Relaxed structures from a DFT study of randomly placed Si atoms on Ta sites in TaN (P-6m2); 5.9 per 100 lattice sites, or 12% of the Ta sites

They can include metastable forms, forms that only their symmetry keeps from distorting, and reference structures, such as a clean host or a free molecule. Many lattices were held, and may come from another functional. Learned potentials proposed many of the starting structures, and made any amorphous part.

A periodic cell (102 N, 12 Si and 90 Ta atoms), relaxed in PBEsol with the lattice free:
204
Lattice="8.7095 0.022 -8.6488 5.8289 10.0349 5.7628 7.3021 -7.5742 8.7131" pbc="T T T"
Ta 8.698 -0.009 -5.815
Ta 10.218 2.469 -5.798
N 10.102 0.87 -4.46
N 8.569 -1.625 -4.362
N 8.749 3.343 -4.368
N 7.275 0.826 -4.343
N 11.631 3.361 -4.289
N 11.195 -1.22 -3.491
Ta 10.223 2.486 -2.958
Ta 8.768 -0.057 -2.932
Ta 5.826 -0.024 -2.91
Ta 7.289 2.493 -2.89
Ta 13.149 2.59 -2.895
Ta 8.752 5.022 -2.926
Ta 11.673 5.024 -2.895
Ta 13.078 7.551 -2.904
Si 11.828 0.324 -2.839
Ta 13.091 -2.455 -2.746
Si 10.525 -2.615 -2.483
N 7.322 0.738 -1.583
N 5.779 3.365 -1.583
N 8.799 3.358 -1.607
N 4.374 0.811 -1.487
N 10.217 0.771 -1.482
N 11.68 3.348 -1.479
N 10.188 5.851 -1.47
N 11.614 8.383 -1.467
N 14.448 8.418 -1.532
N 13.119 -4.189 -1.369
N 5.812 -1.698 -1.434
N 8.782 -1.709 -1.443
N 13.074 0.81 -1.402
N 13.078 5.879 -1.375
N 14.562 -1.679 -1.35
N 14.564 3.268 -1.313
N 11.659 -1.794 -1.169
Ta 10.133 2.482 -0.175
Ta 4.437 2.485 -0.09
Ta 5.866 4.96 -0.053
Ta 8.706 4.956 -0.055
Ta 7.265 -2.516 0.012
Ta 2.929 0.001 -0.008
Ta 5.853 0.013 -0.014
Ta 8.704 0.023 -0.015
Ta 11.632 -0.031 0.023
Ta 13.107 2.508 0.017
Ta 11.645 5.024 -0.011
Ta 14.643 5.073 -0.027
Ta 10.172 7.529 -0.029
Ta 13.076 7.534 -0.03
Ta 11.644 -5.037 0.061
Ta 14.566 -5.045 0.057
Ta 10.163 -2.515 0.118
Ta 13.113 -2.54 0.112
Ta 16.033 -2.535 0.071
Ta 14.559 -0.005 0.07
Ta 16.009 2.521 0.077
Si 7.273 2.452 0.293
Si 15.741 7.49 0.559
N 2.916 -1.615 1.239
N 7.287 5.772 1.33
N 8.772 8.391 1.327
N 5.852 -1.653 1.381
N 1.443 0.798 1.427
N 4.403 0.856 1.408
N 10.17 0.869 1.405
N 2.976 3.284 1.391
N 5.871 3.303 1.42
N 11.606 3.333 1.389
N 10.165 5.835 1.415
N 13.095 5.855 1.444
N 11.619 8.352 1.415
N 14.552 -6.716 1.486
N 10.181 -4.19 1.518
N 13.11 -4.209 1.517
N 16.048 -4.226 1.506
N 11.638 -1.665 1.537
N 14.577 -1.684 1.52
N 17.507 -1.718 1.508
N 8.696 -1.646 1.503
N 13.085 0.842 1.495
N 16.015 0.828 1.512
N 8.74 3.309 1.454
N 17.478 3.334 1.544
N 14.54 3.371 1.485
N 7.263 0.851 1.553
N 15.95 6.161 1.772
Si 10.199 2.52 2.242
Si 4.528 2.535 2.504
Ta 14.579 -5.053 2.939
Ta 8.726 -5.016 2.949
Ta 11.649 -5.039 2.936
Ta 7.202 -2.493 2.942
Ta 16.048 -2.544 2.934
Ta 5.74 0.001 2.946
Ta 8.703 0.019 2.947
Ta 11.633 0.02 2.943
Ta 14.559 -0.004 2.941
Ta 17.499 -0.031 2.931
Ta 13.069 2.526 2.94
Ta 16.012 2.515 2.934
Ta 18.929 2.493 2.908
Ta 2.982 4.955 2.868
Ta 5.853 5.014 2.852
Ta 11.604 5.041 2.923
Ta 8.697 5.053 2.854
Ta 14.549 5.054 2.925
Ta 17.48 5.064 2.925
Ta 10.12 7.515 2.855
Ta 13.076 7.52 2.88
Ta 8.708 9.99 2.857
Ta 10.168 -2.503 2.955
Ta 13.107 -2.518 2.952
Ta 2.853 -0.585 3.041
Ta 7.257 2.514 2.993
Si 4.415 -2.753 3.073
Si 7.283 7.507 3.211
N 10.083 5.887 4.21
N 18.945 0.808 4.349
N 4.421 5.838 4.268
N 7.292 5.895 4.306
N 13.115 5.859 4.299
N 11.656 -6.733 4.365
N 7.277 -4.192 4.386
N 10.193 -4.2 4.375
N 13.119 -4.216 4.368
N 8.719 -1.669 4.385
N 11.651 -1.672 4.377
N 14.578 -1.689 4.366
N 17.511 -1.71 4.361
N 7.279 0.842 4.411
N 13.088 0.844 4.387
N 16.019 0.821 4.369
Si 10.202 2.525 4.397
N 14.547 3.345 4.377
N 17.473 3.343 4.36
N 20.385 3.319 4.357
N 16.023 5.872 4.424
N 5.848 8.349 4.353
N 8.727 8.356 4.38
N 4.4 -4.1 4.509
N 5.867 -1.67 4.49
N 4.311 0.622 4.458
N 10.183 0.768 4.475
N 8.674 3.415 4.464
N 5.978 3.526 4.54
N 11.672 3.485 4.525
Si 5.753 5.126 5.562
Ta 8.749 -5.059 5.817
Ta 11.658 -5.067 5.791
Ta 5.839 -5.038 5.829
Ta 7.302 -2.525 5.844
Ta 10.203 -2.53 5.822
Ta 13.116 -2.543 5.8
Ta 5.868 -0.017 5.847
Ta 14.562 -0.02 5.821
Ta 17.484 -0.032 5.804
Ta 16.014 2.498 5.81
Ta 18.925 2.485 5.801
Ta 14.552 5.011 5.822
Ta 8.766 5.066 5.81
Ta 7.244 7.512 5.827
Ta 10.177 7.466 5.809
Ta 8.762 -0.012 5.869
Ta 11.636 -0.013 5.853
Ta 7.332 2.523 5.883
Ta 13.107 2.516 5.852
Si 11.939 4.83 5.98
N 7.029 5.571 6.804
N 8.76 -6.744 7.243
N 10.213 -4.233 7.239
N 14.582 -1.722 7.238
N 16.022 0.803 7.248
N 17.475 3.325 7.249
N 7.309 -4.225 7.272
N 8.762 -1.717 7.282
N 11.679 -1.724 7.254
N 10.204 0.731 7.321
N 7.316 0.813 7.293
N 13.113 0.818 7.258
N 14.576 3.334 7.258
N 8.722 3.398 7.258
N 11.71 3.43 7.318
N 13.092 5.845 7.32
N 9.807 5.947 7.568
Si 8.768 4.736 8.527
Ta 10.216 2.49 8.608
Ta 8.781 -5.079 8.696
Ta 10.239 -2.579 8.7
Ta 14.573 -0.052 8.727
Ta 8.774 -0.044 8.719
Ta 11.667 -0.046 8.697
Ta 13.103 2.501 8.697
Ta 16.031 2.476 8.689
Ta 18.928 2.474 8.689
Ta 11.588 5.034 8.741
N 13.079 0.823 10.049
N 11.699 -1.745 10.128
N 10.226 0.799 10.131
N 11.654 3.328 10.124
N 14.572 3.313 10.136
Ta 11.738 -0.06 11.557
Ta 13.15 2.431 11.563
Ta 13.117 2.46 14.45

A periodic cell (102 N, 12 Si and 90 Ta atoms), relaxed in PBEsol with the lattice free:
204
Lattice="5.8064 -10.0648 2.8891 5.8171 0.0001 -11.5782 10.1742 7.5583 5.7861" pbc="T T T"
N 7.256 0.844 -10.16
Si 8.677 -5.051 -9.795
Ta 7.254 -2.538 -8.794
Ta 10.152 -2.526 -8.758
Ta 10.151 -7.545 -8.726
Ta 5.8 0.005 -8.721
Ta 8.703 0.006 -8.737
Ta 10.172 2.57 -8.691
Si 8.735 -5.007 -7.522
N 13.087 -4.256 -7.353
N 7.179 -4.124 -7.361
N 11.527 -1.659 -7.374
N 8.7 -6.798 -7.287
N 11.612 -6.708 -7.283
N 10.29 -4.123 -7.33
N 5.822 -1.675 -7.326
N 8.684 -1.722 -7.341
N 10.145 0.831 -7.292
N 13.058 0.817 -7.278
N 7.254 0.858 -7.283
N 11.587 3.301 -7.187
Si 7.177 -2.398 -6.165
Ta 11.637 -4.976 -5.88
Ta 8.698 -0.056 -5.889
Ta 11.616 -0.082 -5.858
Ta 13.057 2.503 -5.88
Ta 15.981 2.527 -5.852
Ta 10.168 -7.508 -5.818
Ta 13.07 -7.526 -5.824
Ta 14.532 -4.98 -5.807
Ta 10.179 -2.544 -5.826
Ta 15.946 -2.545 -5.799
Ta 2.938 0.01 -5.798
Ta 5.842 -0.004 -5.803
Ta 14.495 -0.05 -5.815
Ta 10.157 2.482 -5.785
Ta 14.526 5.054 -5.822
Si 13.054 -2.502 -5.483
Si 8.691 -5.027 -5.2
N 10.163 0.728 -4.57
N 11.671 3.368 -4.512
N 17.366 3.364 -4.456
N 10.187 -9.203 -4.361
N 11.626 -6.668 -4.442
N 14.511 -6.691 -4.365
N 10.181 -4.185 -4.359
N 13.033 -4.157 -4.357
N 17.403 -1.661 -4.37
N 7.303 0.829 -4.429
N 15.964 0.849 -4.384
N 13.035 0.858 -4.415
N 14.517 3.348 -4.441
N 8.68 3.361 -4.423
N 13.076 5.874 -4.36
N 15.971 5.878 -4.389
N 8.752 -6.671 -4.291
N 15.887 -4.144 -4.265
N 18.915 -4.144 -4.279
N 8.807 -1.667 -4.336
N 11.616 -1.674 -4.287
N 14.484 -1.657 -4.266
N 5.81 -1.633 -4.26
N 4.391 0.841 -4.347
N 7.363 -4.256 -4.166
Si 8.805 -0.088 -3.291
Si 13.157 2.569 -3.309
Si 11.644 -5.024 -3.217
Ta 17.414 -5.026 -2.96
Ta 7.29 -7.561 -2.901
Ta 10.227 -7.51 -2.88
Ta 13.058 -7.508 -2.918
Ta 5.888 -5.033 -2.864
Ta 14.457 -5.019 -2.891
Ta 4.39 -2.496 -2.908
Ta 7.346 -2.489 -2.904
Ta 10.201 -2.496 -2.853
Ta 15.948 -2.493 -2.893
Ta 18.878 -2.503 -2.914
Ta 2.917 0.013 -2.912
Ta 5.887 -0.005 -2.887
Ta 17.418 0.022 -2.932
Ta 11.497 0.138 -2.905
Ta 14.464 0.065 -2.891
Ta 7.377 2.445 -2.9
Ta 15.949 2.538 -2.92
Ta 11.664 4.958 -2.912
Ta 14.514 5.01 -2.911
Ta 13.03 -2.514 -2.836
Ta 8.812 -5.025 -2.745
Si 10.388 2.693 -2.551
N 5.834 -6.78 -1.549
N 7.336 -4.153 -1.499
N 4.407 -4.143 -1.543
N 2.902 -1.667 -1.476
N 5.837 -1.664 -1.461
N 17.426 -1.658 -1.459
N 20.336 -1.655 -1.472
N 4.368 0.837 -1.459
N 15.976 0.87 -1.456
N 13.1 5.867 -1.461
N 8.734 -6.727 -1.407
N 15.997 -4.2 -1.449
N 14.533 -1.651 -1.432
N 11.623 -1.635 -1.449
N 13.04 0.802 -1.389
N 8.784 3.315 -1.393
N 11.674 -6.811 -1.335
N 10.155 -4.16 -1.297
N 13.146 -4.158 -1.342
N 8.734 -1.743 -1.327
N 7.256 0.855 -1.349
N 11.606 3.374 -1.266
N 14.618 3.403 -1.338
N 10.436 0.685 -1.021
Si 11.877 -0.122 -0.293
Si 5.139 -4.987 -0.133
Ta 4.36 -2.489 -0.06
Ta 10.203 -7.567 0.002
Ta 7.23 -7.533 -0.012
Ta 11.654 -5.057 -0.04
Ta 14.577 -5.075 -0.016
Ta 8.683 -5.008 0.036
Ta 7.243 -2.576 0.008
Ta 10.163 -2.535 0.034
Ta 13.101 -2.514 0.015
Ta 16.009 -2.519 -0.01
Ta 18.894 -2.51 -0.02
Ta 2.896 0.001 -0.035
Ta 5.814 0.005 -0.011
Ta 8.739 -0.014 0.009
Ta 14.538 0.024 0.008
Ta 17.445 0.036 -0.016
Ta 4.363 2.516 -0.019
Ta 7.279 2.505 -0.002
Ta 13.139 2.55 0.007
Ta 16.079 2.606 0.025
Ta 8.734 5.029 -0.011
Ta 11.645 5.044 0.016
Ta 14.596 5.053 0.015
Ta 10.204 2.477 0.098
N 4.35 -4.179 1.335
N 7.254 -9.223 1.412
N 8.711 -6.72 1.428
N 11.661 -6.737 1.414
N 10.175 -4.212 1.425
N 13.109 -4.212 1.416
N 16.009 -4.203 1.428
N 2.889 -1.688 1.371
N 5.795 -1.685 1.416
N 8.705 -1.679 1.449
N 14.554 -1.67 1.431
N 17.458 -1.66 1.426
N 7.243 0.847 1.44
N 4.339 0.855 1.423
N 16.023 0.866 1.434
N 5.799 3.372 1.372
N 10.161 5.883 1.441
N 13.101 5.895 1.439
N 5.799 -6.784 1.491
N 7.329 -4.156 1.529
N 11.625 -1.726 1.485
N 13.132 0.907 1.494
N 8.702 3.38 1.459
N 11.655 3.371 1.472
N 14.583 3.377 1.462
N 10.071 0.891 1.551
Ta 5.834 -5.038 2.8
Ta 11.633 -5.041 2.823
Ta 11.614 0.011 2.808
Ta 7.248 -7.559 2.872
Ta 8.717 -5.037 2.882
Ta 7.266 -2.516 2.919
Ta 10.174 -2.512 2.883
Ta 13.078 -2.523 2.869
Ta 15.994 -2.514 2.876
Ta 5.776 0 2.853
Ta 8.699 0.011 2.887
Ta 14.539 0.01 2.871
Ta 10.138 2.547 2.898
Ta 7.213 2.566 2.875
Ta 8.647 5.056 2.883
Ta 11.604 5.056 2.877
Ta 13.077 2.536 2.967
N 13.065 0.761 4.239
N 8.714 -6.709 4.33
N 10.188 -4.203 4.283
N 13.06 -4.188 4.256
N 8.765 -1.658 4.256
N 11.613 -1.677 4.313
N 14.519 -1.678 4.32
N 17.448 -1.667 4.327
N 10.16 0.844 4.323
N 8.687 3.369 4.307
N 11.534 3.418 4.271
N 10.152 5.9 4.31
Si 11.594 -5.028 5.462
Ta 11.633 -0.006 5.719
Ta 14.522 0.068 5.729
Ta 11.604 5.017 5.714
Ta 13.027 -2.528 5.77
Ta 15.956 -2.49 5.762
N 13.046 0.787 7.148
N 14.504 -1.655 7.202
Ta 15.961 -2.5 8.647

A periodic cell (102 N, 12 Si and 90 Ta atoms), relaxed in PBEsol with the lattice free:
204
Lattice="-7.2935 7.5652 5.7649 -10.2062 -7.5598 -2.8836 1.4622 -7.5652 11.5339" pbc="T T T"
Ta -10.206 -7.552 -2.82
N -8.747 -6.699 -1.482
N -7.33 -4.175 -1.314
Ta -11.667 -5.063 -0.104
Ta -10.137 -7.607 0.034
Ta -8.732 -5.069 0.043
Ta -5.851 -5.057 0
Ta -7.275 -2.512 0.021
Ta -4.366 -2.517 0.012
N -8.679 -1.679 1.322
N -11.685 -6.756 1.432
N -13.118 -4.216 1.408
N -10.238 -4.207 1.416
N -4.413 -4.162 1.372
N -11.7 -1.675 1.416
N -2.871 -1.711 1.442
N -14.579 -1.632 1.435
N -4.404 0.904 1.39
N -10.185 -9.266 1.456
N -7.273 -4.207 1.476
N -5.787 -1.684 1.484
N -8.796 -6.69 1.56
N -5.757 -6.684 1.554
N -1.474 0.695 1.556
Si -10.576 -2.824 2.839
Ta -8.717 -10.079 2.899
Ta -10.207 -7.555 2.898
Ta -7.27 -7.544 2.868
Ta -11.706 -5.078 2.856
Ta -8.742 -5.032 2.89
Ta -5.749 -5.04 2.893
Ta -1.421 -2.63 2.885
Ta -13.129 -2.5 2.885
Ta -7.21 -2.548 2.897
Ta -4.302 -2.534 2.892
Si -9.192 -0.945 2.895
Si -2.575 -0.182 2.886
Ta -11.665 0.049 2.906
Ta -5.658 -0.023 2.897
Ta -14.562 0.074 2.857
Si -8.101 1.08 2.877
Ta -4.395 2.536 2.893
Si -2.902 -4.983 3.236
N -11.668 -6.721 4.329
N -8.74 -6.719 4.321
N -5.801 -6.721 4.347
N -13.147 -4.196 4.328
N -10.232 -4.183 4.315
N -7.247 -4.207 4.316
N -5.774 -1.699 4.317
N -14.578 -1.645 4.283
N -5.727 3.449 4.337
N -10.195 -9.24 4.363
N -7.277 -9.234 4.351
N -4.337 -4.207 4.402
N -1.559 -4.177 4.449
N -11.711 -1.683 4.374
N -2.883 -1.692 4.373
N -13.16 0.787 4.366
N -7.201 0.808 4.367
N -10.317 0.89 4.417
N -4.396 0.877 4.399
N -11.651 3.394 4.416
N -8.856 3.432 4.36
N -8.672 -1.691 4.458
Si -14.514 -0.024 5.489
Ta -7.267 2.587 5.557
Ta -8.747 -5.034 5.727
Ta -10.207 -2.512 5.739
Ta -8.754 0.017 5.731
Ta -8.742 -10.077 5.802
Ta -5.795 -10.063 5.792
Ta -13.124 -7.552 5.775
Ta -10.197 -7.555 5.778
Ta -7.279 -7.563 5.781
Ta -4.343 -7.605 5.813
Ta -14.618 -5.022 5.769
Ta -11.68 -5.024 5.753
Ta -5.815 -5.047 5.796
Ta -16.024 -2.517 5.781
Ta -13.149 -2.48 5.784
Ta -7.263 -2.516 5.779
Ta -4.359 -2.52 5.8
Ta -1.462 -2.522 5.789
Ta -11.71 0.003 5.793
Ta -5.82 0.023 5.766
Ta -2.926 0 5.765
Ta -10.222 2.544 5.809
Ta -4.373 2.544 5.753
Ta -8.738 5.062 5.759
Ta -5.799 5.082 5.753
Ta -2.923 -5.049 5.85
N -8.633 3.39 7.03
N -10.204 -4.192 7.119
N -10.198 0.773 7.122
N -7.295 0.898 7.118
N -5.846 3.377 7.128
N -11.652 -6.7 7.213
N -8.741 -6.698 7.159
N -5.835 -6.708 7.249
N -13.103 -4.192 7.213
N -7.292 -4.201 7.169
N -1.43 -4.204 7.187
N -11.66 -1.677 7.207
N -5.831 -1.664 7.237
N -2.903 -1.683 7.245
N -8.725 -1.648 7.191
N -4.382 0.853 7.226
N -7.257 5.873 7.228
N -8.651 -11.713 7.349
N -10.191 -9.229 7.255
N -7.296 -9.216 7.253
N -4.435 -9.199 7.338
N -2.912 -6.726 7.277
N -4.382 -4.198 7.276
N -15.954 -4.149 7.265
N -14.571 -1.711 7.301
Si 0.012 -5.042 7.955
Si -7.281 2.578 8.134
Si -8.692 -4.99 8.394
Ta -14.557 -5.021 8.648
Ta -11.608 -5.011 8.648
Ta -10.165 -2.518 8.593
Ta -8.754 0.104 8.627
Ta -7.205 -12.549 8.717
Ta -11.653 -10.052 8.709
Ta -8.718 -10.072 8.724
Ta -5.81 -10.09 8.695
Ta -13.11 -7.53 8.658
Ta -10.173 -7.502 8.674
Ta -7.312 -7.501 8.697
Ta -4.387 -7.548 8.697
Ta -1.438 -7.533 8.711
Ta -5.869 -5.021 8.715
Ta -2.908 -5.027 8.709
Ta -13.105 -2.502 8.66
Ta -7.313 -2.514 8.664
Ta -4.383 -2.5 8.684
Ta -1.434 -2.519 8.689
Ta -11.618 0.047 8.66
Ta -5.866 0.048 8.654
N -16.05 -4.204 10.037
N -11.638 -1.661 10.041
N -8.758 -1.644 10.012
N -13.123 -9.192 10.11
N -10.196 -9.228 10.113
N -7.271 -9.206 10.128
N -4.367 -9.224 10.113
N -1.455 -9.209 10.113
N -14.582 -6.695 10.103
N -11.656 -6.684 10.092
N -5.834 -6.678 10.146
Si 0.019 -5.003 10.112
N -13.131 -4.174 10.096
N -4.374 -4.177 10.139
N -10.257 -4.099 10.125
N -5.843 -1.657 10.102
N -2.9 -1.657 10.115
N -4.375 0.853 10.09
N -8.652 -11.733 10.174
N -8.755 -6.741 10.2
N -2.891 -6.688 10.15
N -7.243 -4.137 10.212
N -1.508 -4.137 10.22
N -7.315 0.748 10.151
N -10.2 0.843 10.18
N 0.016 -6.764 10.255
Si -10.219 -2.527 11.202
Ta -7.289 2.517 11.316
Ta -11.677 -10.065 11.545
Ta -13.122 -7.521 11.535
Ta -10.21 -7.534 11.546
Ta -14.592 -5.01 11.549
Ta -11.674 -4.961 11.52
Ta -8.792 -4.969 11.524
Ta -5.844 0.003 11.536
Ta -8.731 -10.086 11.557
Ta -1.442 -7.562 11.616
Ta -7.297 -7.526 11.578
Ta -4.356 -7.524 11.561
Ta -5.833 -4.962 11.646
Ta -2.915 -4.98 11.605
Ta -7.357 -2.49 11.562
Ta -4.369 -2.485 11.559
Ta -8.774 -0.038 11.565
N -11.662 -6.679 12.933
N -8.841 -6.659 12.911
N -5.752 -6.714 12.918
N -13.137 -4.171 12.923
N -7.406 -4.127 12.949
N -7.291 0.87 12.923
N -14.592 -6.682 12.999
N -4.314 -4.125 12.969
N -5.837 -1.655 13.013
N -10.266 -4.256 13.056
N -1.525 -4.152 13.056
N -8.7 -1.611 13.134
Si -11.55 -5.044 14.171
Ta -8.769 -5.053 14.444
Ta -10.222 -2.521 14.42
Ta -7.313 -2.544 14.429
Ta -4.371 -2.529 14.425
Ta -5.831 0.031 14.443
N -5.82 -1.652 15.856
